Relaxed structures: Cmc21 Si2N2O(110) on Fm-3m ZrO2(110)

2 cells of Si2N2O(110) on 3 of ZrO2(110), with [001] along [001]; the film is strained by +4.8% and +3.3% in the plane and −2.4% along its normal. The learned potential PET-MAD placed the film on the substrate, for up to three pairs of terminations. DFT then relaxed up to 6 Å on each side of the interface, with the rest of the substrate held and the rest of the film rigid, and the same atoms of each slab alone.

The strained slab of Cmc21 Si2N2O(110) alone (32 N, 16 O and 32 Si atoms), relaxed in r2SCAN+rVV10:
80
Lattice="0 5.0807 0 -10.7778 0 0 0 0 30.24" pbc="T T F"
N -7.659 0.8 6.8
N -2.27 0.8 6.8
Si -8.038 2.296 7.226
Si -2.649 2.297 7.227
O -9.552 2.82 7.336
O -4.163 2.82 7.337
N -6.831 3.323 7.829
N -1.441 3.323 7.83
Si -7.097 5.057 8.129
Si -1.708 5.057 8.13
Si -5.397 2.488 8.405
Si -0.007 2.488 8.405
N -5.599 0.766 8.709
N -0.21 0.765 8.709
O -8.277 0.037 9.303
O -2.888 0.038 9.303
Si -9.845 5.016 9.761
Si -4.456 5.016 9.761
N -10.299 3.312 9.851
N -4.909 3.312 9.851
N -9.945 0.775 11.279
N -4.556 0.775 11.279
Si -10.361 2.473 11.374
Si -4.972 2.473 11.374
O -6.503 2.645 11.92
O -1.114 2.645 11.92
N -9.2 3.297 12.397
N -3.811 3.297 12.397
Si -9.463 5.016 12.725
Si -4.074 5.016 12.725
Si -7.758 2.471 12.956
Si -2.369 2.471 12.956
N -8.018 0.751 13.28
N -2.629 0.751 13.28
O -10.716 0.105 13.768
O -5.327 0.105 13.768
Si -6.864 5.016 14.313
Si -1.475 5.016 14.313
N -7.287 3.311 14.407
N -1.899 3.311 14.407
N -6.955 0.772 15.829
N -1.566 0.772 15.829
Si -7.375 2.479 15.925
Si -1.986 2.479 15.925
O -8.909 2.645 16.476
O -3.52 2.645 16.476
N -6.217 3.297 16.953
N -0.828 3.297 16.953
Si -6.48 5.016 17.281
Si -1.091 5.016 17.281
Si -10.165 2.471 17.512
Si -4.776 2.471 17.512
N -10.424 0.751 17.836
N -5.035 0.751 17.836
O -7.734 0.105 18.323
O -2.345 0.105 18.323
Si -9.266 5.009 18.864
Si -3.877 5.009 18.864
N -9.681 3.31 18.957
N -4.292 3.31 18.957
N -9.337 0.767 20.385
N -3.948 0.767 20.385
Si -9.785 2.471 20.473
Si -4.396 2.471 20.473
O -5.96 2.583 20.939
O -0.571 2.583 20.939
N -8.638 3.3 21.521
N -3.249 3.3 21.521
Si -8.846 5.024 21.832
Si -3.457 5.024 21.832
Si -7.147 2.509 22.106
Si -1.758 2.509 22.106
N -7.407 0.778 22.396
N -2.018 0.778 22.396
O -10.08 0.273 22.901
O -4.691 0.273 22.901
Si -6.205 4.829 22.995
Si -0.816 4.829 22.995
N -6.593 3.338 23.438
N -1.204 3.338 23.438
